Relaxed structures from a DFT study of P at the Σ5 (001) twist grain boundary in fcc Ir

They can include metastable forms and reference structures, such as a clean host or a free molecule. Learned potentials proposed many of the starting structures, and made any amorphous part.

A periodic cell (139 Ir and 1 P atoms), relaxed in r2SCAN with the first 20 atoms held:
140
Lattice="6.0794 6.0794 0 -6.0794 6.0794 0 -1.2228 -2.4329 27.4378" pbc="T T T"
Ir -0.001 0.001 0.864
Ir -0.001 6.08 0.864
Ir -1.23 2.445 1.172
Ir 1.23 3.635 1.172
Ir -2.444 4.85 1.172
Ir 3.635 4.849 1.172
Ir -3.634 7.31 1.171
Ir 2.445 7.31 1.171
Ir -1.23 8.524 1.172
Ir 1.23 9.714 1.172
Ir -1.815 -0.624 26.271
Ir -0.621 1.839 26.271
Ir -3.026 3.052 26.274
Ir 3.053 3.052 26.274
Ir -5.492 4.243 26.271
Ir 0.587 4.243 26.271
Ir -1.815 5.455 26.271
Ir -0.621 7.919 26.271
Ir -4.259 6.686 26.572
Ir 1.82 6.686 26.572
Ir 0.613 1.811 2.997
Ir -3.032 3.041 3.036
Ir 3.047 3.042 3.037
Ir -0.597 4.27 2.998
Ir -4.258 5.474 2.999
Ir 1.82 5.476 2.999
Ir -1.802 6.687 2.997
Ir 4.278 6.686 2.998
Ir 0.613 7.893 2.998
Ir -0.597 10.35 2.997
Ir 0.017 0.003 4.933
Ir -1.188 2.437 4.931
Ir 1.219 3.65 4.934
Ir -2.419 4.879 4.932
Ir 3.661 4.879 4.934
Ir 0.014 6.084 4.933
Ir -3.629 7.288 4.933
Ir 2.449 7.287 4.933
Ir -1.19 8.518 4.935
Ir 1.22 9.727 4.933
Ir -3.015 3.043 6.848
Ir 0.645 1.827 6.851
Ir 3.061 3.044 6.853
Ir -0.602 4.262 6.852
Ir -4.234 5.461 6.854
Ir 1.841 5.461 6.852
Ir -1.801 6.706 6.853
Ir 4.282 6.707 6.851
Ir 0.645 7.907 6.854
Ir -0.599 10.344 6.854
Ir 0.032 0.012 8.772
Ir -1.173 2.445 8.774
Ir 1.231 3.648 8.777
Ir -2.401 4.876 8.781
Ir 3.672 4.881 8.773
Ir 0.026 6.083 8.772
Ir -3.619 7.288 8.777
Ir 2.467 7.29 8.763
Ir -1.175 8.518 8.773
Ir 1.241 9.736 8.775
Ir -1.778 0.641 10.685
Ir 0.636 1.821 10.723
Ir -3.004 3.044 10.683
Ir 3.064 3.04 10.66
Ir -0.574 4.274 10.721
Ir -4.234 5.477 10.713
Ir 1.839 5.487 10.7
Ir -1.777 6.676 10.701
Ir 0.673 7.896 10.678
Ir -0.554 10.369 10.687
Ir -4.821 3.644 12.549
Ir -2.413 4.85 12.55
Ir 3.684 4.883 12.485
Ir -1.157 8.512 12.473
Ir -1.197 2.45 12.558
Ir 1.276 3.654 12.575
Ir -3.603 7.32 12.577
Ir 2.477 7.305 12.557
Ir 0.026 0 12.866
Ir 0.018 6.097 12.865
P 3.302 3.121 14.032
Ir -3.073 3.021 14.598
Ir -0.61 1.795 14.901
Ir -5.528 4.257 14.902
Ir 0.535 4.261 14.893
Ir 4.201 5.42 14.91
Ir -1.856 5.503 14.903
Ir -4.297 6.655 14.906
Ir 1.767 6.655 14.89
Ir -0.695 7.933 14.913
Ir -2.465 1.209 16.722
Ir 1.202 2.421 16.729
Ir -1.264 3.641 16.722
Ir -3.687 4.848 16.735
Ir 2.377 4.849 16.748
Ir 1.19 8.498 16.73
Ir -0.041 -0.011 16.768
Ir -0.047 6.088 16.762
Ir -2.478 7.295 16.767
Ir -1.246 9.724 16.785
Ir -1.87 -0.607 18.67
Ir -0.646 1.823 18.668
Ir -3.073 3.031 18.662
Ir 3 3.035 18.659
Ir -5.493 4.244 18.677
Ir 0.572 4.24 18.661
Ir -1.861 5.458 18.671
Ir -4.284 6.679 18.676
Ir 1.798 6.686 18.677
Ir -0.632 7.902 18.678
Ir -0.027 -0.012 20.599
Ir -2.445 1.224 20.589
Ir -4.89 2.411 20.59
Ir 1.18 2.419 20.586
Ir -1.247 3.656 20.579
Ir -3.678 4.856 20.585
Ir 2.406 4.86 20.588
Ir -0.023 6.063 20.6
Ir -2.451 7.297 20.588
Ir -1.243 9.729 20.582
Ir -1.841 -0.601 22.51
Ir -0.63 1.811 22.51
Ir -3.069 3.042 22.507
Ir 3.009 3.039 22.5
Ir -5.478 4.248 22.509
Ir 0.601 4.247 22.509
Ir -1.84 5.48 22.511
Ir -4.274 6.684 22.512
Ir 1.809 6.684 22.514
Ir -0.628 7.889 22.508
Ir -2.457 1.213 24.447
Ir -4.871 2.421 24.444
Ir 1.208 2.421 24.442
Ir -1.227 3.645 24.403
Ir -3.659 4.872 24.442
Ir 2.423 4.871 24.441
Ir -2.458 7.293 24.445
Ir -1.228 9.722 24.402
Ir 0.001 0 24.451
Ir 0.002 6.079 24.452

A periodic cell (139 Ir and 1 P atoms), relaxed in r2SCAN with the first 20 atoms held:
140
Lattice="6.0794 6.0794 0 -6.0794 6.0794 0 -1.2228 -2.4329 27.4378" pbc="T T T"
Ir -0.001 0.001 0.864
Ir -0.001 6.08 0.864
Ir -1.23 2.445 1.172
Ir 1.23 3.635 1.172
Ir -2.444 4.85 1.172
Ir 3.635 4.849 1.172
Ir -3.634 7.31 1.171
Ir 2.445 7.31 1.171
Ir -1.23 8.524 1.172
Ir 1.23 9.714 1.172
Ir -1.815 -0.624 26.271
Ir -0.621 1.839 26.271
Ir -3.026 3.052 26.274
Ir 3.053 3.052 26.274
Ir -5.492 4.243 26.271
Ir 0.587 4.243 26.271
Ir -1.815 5.455 26.271
Ir -0.621 7.919 26.271
Ir -4.259 6.686 26.572
Ir 1.82 6.686 26.572
Ir 0.606 1.809 3
Ir -3.039 3.04 3.042
Ir 3.04 3.04 3.041
Ir -0.605 4.263 3.006
Ir -4.261 5.471 3.006
Ir 1.811 5.474 3.002
Ir -1.808 6.686 3.002
Ir 4.263 6.687 3.006
Ir 0.607 7.896 3.005
Ir -0.604 10.35 3.001
Ir 0.001 0 4.946
Ir -1.201 2.433 4.944
Ir 1.208 3.644 4.945
Ir -2.432 4.877 4.942
Ir 3.646 4.873 4.945
Ir 0.001 6.08 4.946
Ir -3.643 7.286 4.945
Ir 2.434 7.282 4.944
Ir -1.206 8.515 4.946
Ir 1.204 9.727 4.944
Ir 0.624 1.819 6.865
Ir -3.037 3.04 6.872
Ir 3.042 3.039 6.855
Ir -0.632 4.263 6.853
Ir -4.262 5.447 6.854
Ir 1.821 5.459 6.866
Ir -1.817 6.7 6.866
Ir 4.265 6.711 6.853
Ir 0.634 7.897 6.854
Ir -0.62 10.339 6.867
Ir 0.003 0 8.785
Ir -1.204 2.428 8.784
Ir 1.204 3.644 8.813
Ir -2.427 4.872 8.784
Ir 3.645 4.875 8.815
Ir 0.002 6.08 8.786
Ir -3.641 7.283 8.816
Ir 2.432 7.286 8.784
Ir -1.202 8.515 8.818
Ir 1.209 9.73 8.784
P 3.034 3.043 10.238
Ir -1.827 0.594 10.742
Ir -3.035 3.038 10.682
Ir -0.591 4.248 10.742
Ir -4.243 5.484 10.742
Ir 0.599 7.91 10.742
Ir 0.586 1.8 10.755
Ir 1.803 5.497 10.754
Ir -1.796 6.662 10.755
Ir -0.577 10.359 10.755
Ir 1.28 3.629 12.545
Ir 3.632 4.794 12.54
Ir -3.619 7.36 12.544
Ir -1.267 8.527 12.547
Ir -1.236 2.433 12.569
Ir -4.831 3.646 12.569
Ir -2.432 4.835 12.57
Ir 2.443 7.321 12.571
Ir 0.007 -0.002 12.844
Ir 0.007 6.076 12.846
Ir -3.042 3.039 14.617
Ir 3.037 3.039 14.583
Ir -0.604 1.806 14.896
Ir -5.484 4.271 14.895
Ir 0.59 4.272 14.868
Ir -1.807 5.482 14.893
Ir 4.27 5.489 14.86
Ir -4.276 6.671 14.86
Ir 1.801 6.677 14.891
Ir -0.598 7.885 14.871
Ir -0.002 0.002 16.749
Ir -2.436 1.22 16.72
Ir 1.23 2.428 16.714
Ir -1.228 3.647 16.717
Ir -3.652 4.857 16.721
Ir 2.427 4.851 16.717
Ir -2.434 7.306 16.718
Ir 1.224 8.51 16.72
Ir -1.234 9.73 16.712
Ir -0.002 6.08 16.751
Ir -3.044 3.039 18.649
Ir 3.036 3.039 18.648
Ir -1.838 -0.606 18.653
Ir -0.607 1.831 18.654
Ir -5.477 4.246 18.654
Ir 0.606 4.243 18.653
Ir -1.837 5.475 18.655
Ir -4.247 6.684 18.66
Ir 1.831 6.683 18.662
Ir -0.609 7.914 18.653
Ir -0.001 -0.008 20.585
Ir -2.427 1.225 20.577
Ir -4.873 2.422 20.577
Ir 1.207 2.422 20.579
Ir -1.22 3.655 20.57
Ir -3.651 4.863 20.577
Ir 2.429 4.863 20.578
Ir -0.001 6.072 20.584
Ir -2.429 7.305 20.578
Ir -1.22 9.734 20.572
Ir -1.825 -0.599 22.501
Ir -0.614 1.814 22.501
Ir -3.053 3.043 22.495
Ir 3.026 3.043 22.496
Ir -5.462 4.251 22.501
Ir 0.617 4.252 22.501
Ir -1.825 5.481 22.501
Ir -4.257 6.688 22.506
Ir 1.822 6.688 22.505
Ir -0.614 7.893 22.502
Ir 0.008 0.001 24.445
Ir -2.448 1.215 24.441
Ir -4.864 2.422 24.439
Ir 1.215 2.423 24.44
Ir -1.22 3.646 24.399
Ir -3.651 4.872 24.438
Ir 2.429 4.874 24.438
Ir 0.009 6.08 24.444
Ir -2.449 7.294 24.442
Ir -1.22 9.725 24.399

A periodic cell (140 Ir and 1 P atoms), relaxed in r2SCAN with the first 20 atoms held:
141
Lattice="6.0794 6.0794 0 -6.0794 6.0794 0 -1.2228 -2.4329 27.4378" pbc="T T T"
Ir -0.001 0.001 0.864
Ir -0.001 6.08 0.864
Ir -1.23 2.445 1.172
Ir 1.23 3.635 1.172
Ir -2.444 4.85 1.172
Ir 3.635 4.849 1.172
Ir -3.634 7.31 1.171
Ir 2.445 7.31 1.171
Ir -1.23 8.524 1.172
Ir 1.23 9.714 1.172
Ir -1.815 -0.624 26.271
Ir -0.621 1.839 26.271
Ir -3.026 3.052 26.274
Ir 3.053 3.052 26.274
Ir -5.492 4.243 26.271
Ir 0.587 4.243 26.271
Ir -1.815 5.455 26.271
Ir -0.621 7.919 26.271
Ir -4.259 6.686 26.572
Ir 1.82 6.686 26.572
Ir 0.608 1.818 2.992
Ir -3.037 3.047 3.03
Ir 3.041 3.047 3.03
Ir -0.602 4.279 2.991
Ir -4.265 5.482 2.991
Ir 1.814 5.481 2.994
Ir -1.807 6.694 2.99
Ir 4.273 6.692 2.992
Ir 0.608 7.896 2.992
Ir -0.601 10.356 2.99
Ir 0.003 0.017 4.923
Ir -1.198 2.453 4.92
Ir 1.21 3.659 4.922
Ir -2.43 4.892 4.922
Ir 3.65 4.889 4.921
Ir 0.006 6.094 4.924
Ir -3.641 7.298 4.924
Ir 2.442 7.299 4.919
Ir -1.2 8.527 4.922
Ir 1.209 9.742 4.919
Ir 0.632 1.842 6.838
Ir -3.032 3.065 6.834
Ir 3.047 3.059 6.839
Ir -0.615 4.282 6.835
Ir -4.257 5.478 6.835
Ir 1.829 5.479 6.838
Ir -1.814 6.723 6.837
Ir 4.269 6.725 6.833
Ir 0.631 7.925 6.831
Ir -0.618 10.359 6.836
Ir 3.657 4.904 8.75
Ir 0.015 6.114 8.742
Ir 2.45 7.333 8.729
Ir 0.006 0.023 8.752
Ir -1.2 2.465 8.751
Ir 1.215 3.672 8.755
Ir -2.428 4.904 8.757
Ir -3.636 7.309 8.759
Ir -1.195 8.541 8.758
Ir 1.214 9.755 8.756
Ir 3.065 3.083 10.637
Ir 1.843 5.549 10.64
Ir -1.812 0.636 10.683
Ir 0.598 1.838 10.653
Ir -3.039 3.069 10.657
Ir -0.61 4.314 10.664
Ir -4.262 5.498 10.684
Ir -1.781 6.712 10.674
Ir 0.618 7.922 10.694
Ir -0.592 10.38 10.697
Ir 1.21 3.734 12.422
Ir -1.245 2.483 12.492
Ir -4.841 3.656 12.53
Ir -2.448 4.89 12.54
Ir 3.646 4.893 12.521
Ir -3.601 7.317 12.48
Ir 2.453 7.329 12.537
Ir -1.193 8.549 12.529
Ir -0.013 -0.028 12.831
Ir 0.013 6.12 12.854
P 1.186 2.322 14.149
Ir -3.079 3.048 14.54
Ir 3.266 3.066 14.586
Ir -4.208 6.415 14.844
Ir -0.804 1.746 14.882
Ir -5.52 4.197 14.916
Ir 0.573 4.381 14.88
Ir -1.799 5.431 14.932
Ir 4.251 5.466 14.921
Ir 1.828 6.685 14.905
Ir -0.575 7.829 14.912
Ir -0.015 -0.047 16.794
Ir -2.465 1.182 16.813
Ir 1.205 2.401 16.801
Ir -1.249 3.613 16.779
Ir -3.657 4.802 16.784
Ir 2.423 4.849 16.77
Ir 0.004 6.056 16.812
Ir -2.436 7.258 16.753
Ir 1.218 8.479 16.761
Ir -1.249 9.685 16.751
Ir -1.842 -0.639 18.687
Ir -0.614 1.798 18.684
Ir -3.05 2.995 18.699
Ir 3.02 3.01 18.669
Ir -5.479 4.219 18.685
Ir 0.593 4.214 18.686
Ir -1.849 5.444 18.685
Ir -4.259 6.66 18.681
Ir 1.802 6.653 18.718
Ir -0.625 7.896 18.691
Ir -0.008 -0.033 20.614
Ir -2.431 1.201 20.609
Ir -4.884 2.404 20.606
Ir 1.201 2.397 20.609
Ir -1.23 3.633 20.604
Ir -3.658 4.847 20.607
Ir 2.422 4.837 20.61
Ir -0.01 6.044 20.608
Ir -2.435 7.284 20.604
Ir -1.234 9.713 20.595
Ir -1.829 -0.612 22.519
Ir -0.617 1.798 22.522
Ir -3.059 3.026 22.515
Ir 3.022 3.028 22.516
Ir -5.466 4.237 22.522
Ir 0.609 4.236 22.522
Ir -1.831 5.468 22.518
Ir -4.261 6.674 22.526
Ir 1.815 6.671 22.526
Ir -0.621 7.879 22.524
Ir -4.866 2.413 24.449
Ir 1.214 2.414 24.45
Ir -1.222 3.64 24.41
Ir -3.654 4.866 24.45
Ir 2.427 4.866 24.448
Ir -1.223 9.719 24.411
Ir 0.005 -0.006 24.456
Ir -2.453 1.208 24.453
Ir 0.006 6.073 24.456
Ir -2.452 7.286 24.454

A periodic cell (139 Ir and 1 P atoms), relaxed in r2SCAN with the first 20 atoms held:
140
Lattice="6.0794 6.0794 0 -6.0794 6.0794 0 -1.2228 -2.4329 27.4378" pbc="T T T"
Ir -0.001 0.001 0.864
Ir -0.001 6.08 0.864
Ir -1.23 2.445 1.172
Ir 1.23 3.635 1.172
Ir -2.444 4.85 1.172
Ir 3.635 4.849 1.172
Ir -3.634 7.31 1.171
Ir 2.445 7.31 1.171
Ir -1.23 8.524 1.172
Ir 1.23 9.714 1.172
Ir -1.815 -0.624 26.271
Ir -0.621 1.839 26.271
Ir -3.026 3.052 26.274
Ir 3.053 3.052 26.274
Ir -5.492 4.243 26.271
Ir 0.587 4.243 26.271
Ir -1.815 5.455 26.271
Ir -0.621 7.919 26.271
Ir -4.259 6.686 26.572
Ir 1.82 6.686 26.572
Ir 0.607 1.803 3.002
Ir -3.036 3.034 3.043
Ir 3.041 3.032 3.044
Ir -0.602 4.259 3.006
Ir -4.263 5.464 3
Ir 1.814 5.466 2.999
Ir -1.806 6.679 3.004
Ir 4.27 6.68 3.005
Ir 0.61 7.885 3.005
Ir -0.605 10.34 3.006
Ir 0.004 -0.015 4.944
Ir -1.198 2.418 4.946
Ir 1.209 3.628 4.945
Ir -2.429 4.862 4.941
Ir 3.649 4.86 4.944
Ir 0.007 6.064 4.946
Ir -3.642 7.27 4.943
Ir 2.441 7.272 4.944
Ir -1.201 8.499 4.943
Ir 1.208 9.71 4.941
Ir 0.624 1.786 6.875
Ir -3.029 3.033 6.875
Ir 3.046 3.014 6.871
Ir -0.605 4.236 6.869
Ir -4.25 5.438 6.86
Ir 1.829 5.433 6.863
Ir -1.812 6.679 6.868
Ir 4.25 6.68 6.87
Ir 0.631 7.88 6.864
Ir -0.615 10.315 6.867
Ir 0.011 -0.028 8.791
Ir -1.198 2.405 8.783
Ir 1.213 3.618 8.798
Ir -2.432 4.844 8.787
Ir 3.656 4.839 8.792
Ir 0.006 6.054 8.787
Ir -3.633 7.254 8.797
Ir 2.445 7.253 8.787
Ir -1.185 8.481 8.804
Ir 1.213 9.7 8.789
Ir -1.809 0.562 10.73
Ir 0.603 1.772 10.719
Ir -3.04 3.014 10.682
Ir 3.074 2.988 10.674
Ir -0.592 4.241 10.723
Ir -4.265 5.438 10.746
Ir 1.815 5.444 10.72
Ir -1.76 6.659 10.75
Ir 0.625 7.865 10.721
Ir -0.572 10.302 10.723
Ir -1.229 2.408 12.542
Ir -2.438 4.808 12.548
Ir 2.451 7.282 12.546
Ir -4.848 3.571 12.599
Ir 1.217 3.605 12.559
Ir 3.648 4.811 12.554
Ir -3.644 7.265 12.562
Ir -0.025 -0.055 12.845
Ir 0.015 6.007 12.776
P -1.791 8.642 12.808
Ir -3.041 3.062 14.614
Ir -0.529 7.978 14.553
Ir 2.954 3.096 14.683
Ir -0.613 1.838 14.897
Ir -5.483 4.332 14.904
Ir 0.568 4.31 14.896
Ir -1.824 5.534 14.863
Ir 4.27 5.533 14.891
Ir -4.303 6.693 14.91
Ir 1.799 6.707 14.883
Ir -2.455 1.251 16.723
Ir 1.205 2.465 16.734
Ir -1.247 3.684 16.708
Ir -3.648 4.891 16.724
Ir 2.408 4.889 16.717
Ir -0.028 6.148 16.721
Ir -2.435 7.348 16.689
Ir 1.209 8.541 16.704
Ir -1.226 9.75 16.7
Ir -0.01 0.039 16.775
Ir -1.851 -0.585 18.648
Ir -3.056 3.068 18.646
Ir 3.033 3.068 18.643
Ir -5.484 4.268 18.648
Ir 0.59 4.282 18.645
Ir -1.842 5.508 18.646
Ir -0.618 7.941 18.638
Ir -0.627 1.866 18.66
Ir -4.249 6.716 18.656
Ir 1.815 6.714 18.657
Ir 0.001 0.017 20.573
Ir -2.438 1.238 20.573
Ir -4.881 2.444 20.578
Ir 1.198 2.454 20.572
Ir -1.236 3.676 20.565
Ir -3.656 4.887 20.578
Ir 2.42 4.886 20.578
Ir -0.01 6.093 20.582
Ir -2.435 7.328 20.574
Ir -1.226 9.756 20.567
Ir -1.828 -0.584 22.499
Ir -0.619 1.829 22.496
Ir -3.06 3.057 22.495
Ir 3.02 3.059 22.492
Ir -5.468 4.268 22.498
Ir 0.61 4.267 22.5
Ir -1.831 5.497 22.501
Ir -4.262 6.704 22.503
Ir 1.817 6.702 22.504
Ir -0.619 7.909 22.5
Ir 0.005 0.009 24.441
Ir -2.451 1.222 24.44
Ir -4.866 2.43 24.438
Ir 1.212 2.431 24.437
Ir -1.224 3.652 24.397
Ir -3.653 4.882 24.44
Ir 2.426 4.881 24.441
Ir 0.004 6.087 24.442
Ir -2.452 7.304 24.44
Ir -1.222 9.733 24.396

A periodic cell (139 Ir and 1 P atoms), relaxed in r2SCAN with the first 20 atoms held:
140
Lattice="6.0794 6.0794 0 -6.0794 6.0794 0 -1.2228 -2.4329 27.4378" pbc="T T T"
Ir -0.001 0.001 0.864
Ir -0.001 6.08 0.864
Ir -1.23 2.445 1.172
Ir 1.23 3.635 1.172
Ir -2.444 4.85 1.172
Ir 3.635 4.849 1.172
Ir -3.634 7.31 1.171
Ir 2.445 7.31 1.171
Ir -1.23 8.524 1.172
Ir 1.23 9.714 1.172
Ir -1.815 -0.624 26.271
Ir -0.621 1.839 26.271
Ir -3.026 3.052 26.274
Ir 3.053 3.052 26.274
Ir -5.492 4.243 26.271
Ir 0.587 4.243 26.271
Ir -1.815 5.455 26.271
Ir -0.621 7.919 26.271
Ir -4.259 6.686 26.572
Ir 1.82 6.686 26.572
Ir 0.607 1.818 3.005
Ir -3.042 3.046 3.043
Ir 3.039 3.048 3.043
Ir -0.608 4.274 3.005
Ir -4.268 5.48 3.005
Ir 1.809 5.48 3.004
Ir -1.812 6.693 2.999
Ir 4.265 6.694 3
Ir 0.603 7.899 3.006
Ir -0.605 10.356 3.002
Ir -0.002 0.016 4.943
Ir -1.206 2.45 4.941
Ir 1.203 3.661 4.943
Ir -2.439 4.887 4.944
Ir 3.644 4.89 4.943
Ir -0.004 6.095 4.946
Ir -3.647 7.299 4.944
Ir 2.431 7.298 4.942
Ir -1.208 8.532 4.944
Ir 1.199 9.741 4.945
Ir 0.617 1.845 6.865
Ir -3.048 3.048 6.876
Ir 3.036 3.066 6.871
Ir -0.628 4.279 6.865
Ir -4.248 5.48 6.871
Ir 1.815 5.48 6.869
Ir -1.827 6.727 6.863
Ir 4.253 6.721 6.86
Ir 0.608 7.924 6.868
Ir -0.621 10.373 6.876
Ir -0.008 0.028 8.791
Ir -1.21 2.46 8.789
Ir 1.188 3.678 8.804
Ir -2.442 4.907 8.788
Ir 3.635 4.906 8.797
Ir -0.004 6.106 8.787
Ir -3.654 7.32 8.793
Ir 2.434 7.316 8.788
Ir -1.21 8.541 8.799
Ir 1.201 9.755 8.783
Ir -1.811 0.642 10.746
Ir 0.575 1.858 10.721
Ir -3.034 3.064 10.682
Ir 3.008 3.092 10.675
Ir -0.621 4.296 10.72
Ir -4.266 5.518 10.729
Ir -1.811 6.716 10.72
Ir 0.596 7.919 10.723
Ir -0.599 10.389 10.72
Ir 1.763 5.499 10.751
Ir -4.843 3.673 12.542
Ir -2.446 4.878 12.545
Ir 2.443 7.351 12.549
Ir -1.223 2.513 12.599
Ir 3.65 4.895 12.562
Ir -3.644 7.349 12.554
Ir -1.21 8.555 12.559
Ir 0.034 0.051 12.845
P 1.796 3.52 12.811
Ir -0.008 6.151 12.772
Ir 0.518 4.177 14.546
Ir -3.048 3.016 14.613
Ir 3.119 2.98 14.687
Ir -0.609 1.745 14.904
Ir -5.48 4.239 14.894
Ir -1.809 5.452 14.886
Ir 4.293 5.465 14.913
Ir -4.279 6.625 14.889
Ir 1.813 6.624 14.861
Ir -0.58 7.845 14.899
Ir -2.444 1.187 16.722
Ir 1.218 2.407 16.703
Ir -1.215 3.617 16.7
Ir -3.637 4.825 16.723
Ir 2.423 4.809 16.689
Ir 0.02 6.012 16.722
Ir -2.421 7.267 16.718
Ir 1.239 8.472 16.711
Ir -1.212 9.69 16.732
Ir 0.004 -0.038 16.775
Ir -1.84 -0.638 18.649
Ir -0.605 1.81 18.647
Ir -3.034 3.009 18.646
Ir 3.035 3.009 18.643
Ir 0.61 4.216 18.638
Ir -0.599 7.874 18.646
Ir -5.46 4.211 18.66
Ir -1.825 5.443 18.65
Ir 1.833 6.65 18.653
Ir -4.239 6.663 18.655
Ir -0.007 -0.033 20.573
Ir -2.425 1.201 20.578
Ir -4.86 2.401 20.572
Ir 1.21 2.401 20.574
Ir -1.214 3.633 20.57
Ir 2.433 4.839 20.575
Ir -3.645 4.851 20.574
Ir 0.003 6.049 20.582
Ir -2.422 7.281 20.577
Ir -1.214 9.701 20.564
Ir -1.822 -0.615 22.498
Ir -0.611 1.798 22.499
Ir -3.05 3.028 22.493
Ir 3.03 3.026 22.492
Ir -5.46 4.236 22.496
Ir 0.619 4.235 22.501
Ir -1.822 5.467 22.499
Ir -4.257 6.673 22.503
Ir 1.825 6.671 22.505
Ir -0.608 7.878 22.501
Ir 0.009 -0.007 24.441
Ir -2.447 1.207 24.442
Ir -4.862 2.415 24.438
Ir 1.216 2.412 24.438
Ir -1.22 3.639 24.398
Ir -3.65 4.864 24.436
Ir 2.431 4.862 24.435
Ir 0.011 6.073 24.443
Ir -2.446 7.288 24.443
Ir -1.218 9.718 24.396

A slab (140 Ir and 1 P atoms), relaxed in r2SCAN with the first 20 atoms held:
141
Lattice="6.0794 6.0794 0 -6.0794 6.0794 0 0 0 38.07" pbc="T T F"
Ir -0.622 1.843 17.868
Ir -3.026 3.053 17.868
Ir 3.053 3.053 17.868
Ir 0.588 4.247 17.868
Ir -1.816 5.457 17.868
Ir 4.263 5.458 17.868
Ir -0.622 7.922 17.868
Ir 0.588 10.327 17.868
Ir -4.258 6.689 18.172
Ir 1.821 6.69 18.172
Ir -1.219 3.65 19.899
Ir -1.219 9.73 19.899
Ir 0.013 1.208 20.204
Ir 2.418 2.418 20.204
Ir -4.856 4.882 20.204
Ir 1.223 4.883 20.204
Ir -2.451 6.092 20.204
Ir 3.628 6.093 20.204
Ir 0.013 7.287 20.204
Ir 2.418 8.497 20.204
P -3.651 4.868 5.09
Ir -1.808 5.481 6.438
Ir -4.269 6.708 6.435
Ir 3.046 9.105 6.438
Ir 0.586 10.327 6.438
Ir -0.611 1.827 6.501
Ir 3.036 3.054 6.503
Ir 0.616 4.257 6.504
Ir 4.241 5.473 6.503
Ir 1.822 6.677 6.502
Ir -0.611 7.906 6.501
Ir 0 0 8.305
Ir 1.208 2.444 8.324
Ir -1.222 3.655 8.304
Ir -3.653 4.866 8.332
Ir 2.427 4.866 8.324
Ir 0.007 6.091 8.322
Ir -2.44 7.293 8.303
Ir 3.651 7.286 8.323
Ir 1.219 8.516 8.304
Ir -1.229 9.722 8.321
Ir -0.611 1.825 10.245
Ir -3.042 3.044 10.243
Ir -1.83 5.476 10.244
Ir -4.26 6.687 10.249
Ir -0.611 7.905 10.245
Ir 0.608 10.338 10.244
Ir 3.029 3.036 10.253
Ir 0.599 4.266 10.253
Ir 4.259 5.467 10.253
Ir 1.828 6.695 10.258
Ir 1.209 2.431 12.177
Ir -1.219 3.649 12.172
Ir -3.644 4.867 12.181
Ir 2.436 4.868 12.183
Ir -0.004 6.071 12.177
Ir -2.435 7.305 12.18
Ir 3.639 7.307 12.177
Ir 1.205 8.512 12.18
Ir -1.217 9.733 12.169
Ir -0.002 12.154 12.18
Ir -0.613 1.817 14.094
Ir 3.027 3.046 14.097
Ir 0.616 4.254 14.097
Ir -1.824 5.483 14.096
Ir 4.255 5.484 14.098
Ir -4.258 6.691 14.101
Ir 1.819 6.689 14.102
Ir -0.613 7.896 14.093
Ir 3.025 9.124 14.096
Ir 0.616 10.335 14.096
Ir 1.215 2.423 16.036
Ir -1.219 3.649 15.995
Ir -3.652 4.876 16.033
Ir 2.427 4.877 16.035
Ir -6.071 6.084 16.036
Ir 0.008 6.082 16.037
Ir -2.445 7.297 16.036
Ir 3.632 7.297 16.037
Ir 1.213 8.503 16.035
Ir -1.219 9.73 15.996
Ir -1.825 1.838 22.036
Ir 0.595 3.042 22.036
Ir -3.033 4.258 22.036
Ir 3.046 4.258 22.036
Ir -0.613 5.462 22.036
Ir -1.825 7.918 22.036
Ir 0.595 9.121 22.036
Ir -0.613 11.541 22.036
Ir -4.259 6.69 22.077
Ir 1.821 6.69 22.077
Ir -0.014 1.216 23.976
Ir 2.426 2.444 23.976
Ir -1.219 3.65 23.971
Ir 1.215 4.856 23.976
Ir -2.424 6.085 23.976
Ir 3.655 6.085 23.976
Ir -0.014 7.295 23.976
Ir 2.426 8.524 23.976
Ir -1.219 9.73 23.971
Ir 1.215 10.935 23.975
Ir 0.604 3.035 25.891
Ir -3.042 4.265 25.891
Ir 3.038 4.265 25.891
Ir -0.604 5.473 25.891
Ir -4.259 6.69 25.899
Ir 1.821 6.69 25.899
Ir -1.834 7.907 25.891
Ir 4.245 7.907 25.892
Ir 0.604 9.114 25.891
Ir -0.604 11.552 25.891
Ir -0.003 1.218 27.821
Ir 2.429 2.434 27.82
Ir -1.219 3.65 27.815
Ir 1.212 4.866 27.82
Ir -2.435 6.082 27.821
Ir 3.645 6.082 27.821
Ir -0.004 7.298 27.821
Ir 2.429 8.514 27.82
Ir -1.219 9.729 27.815
Ir 1.212 10.945 27.82
Ir -1.825 1.826 29.76
Ir 0.604 3.044 29.759
Ir -3.042 4.256 29.759
Ir 3.037 4.256 29.759
Ir -0.613 5.474 29.76
Ir 5.466 5.474 29.76
Ir -4.259 6.69 29.761
Ir 1.821 6.69 29.761
Ir -1.825 7.906 29.76
Ir 0.604 9.123 29.759
Ir -0.002 1.218 31.576
Ir 2.428 2.434 31.575
Ir -1.219 3.65 31.577
Ir -4.866 4.866 31.575
Ir 1.214 4.866 31.575
Ir -2.436 6.082 31.576
Ir 3.644 6.082 31.576
Ir -0.002 7.297 31.576
Ir 2.428 8.513 31.575
Ir -1.219 9.729 31.577
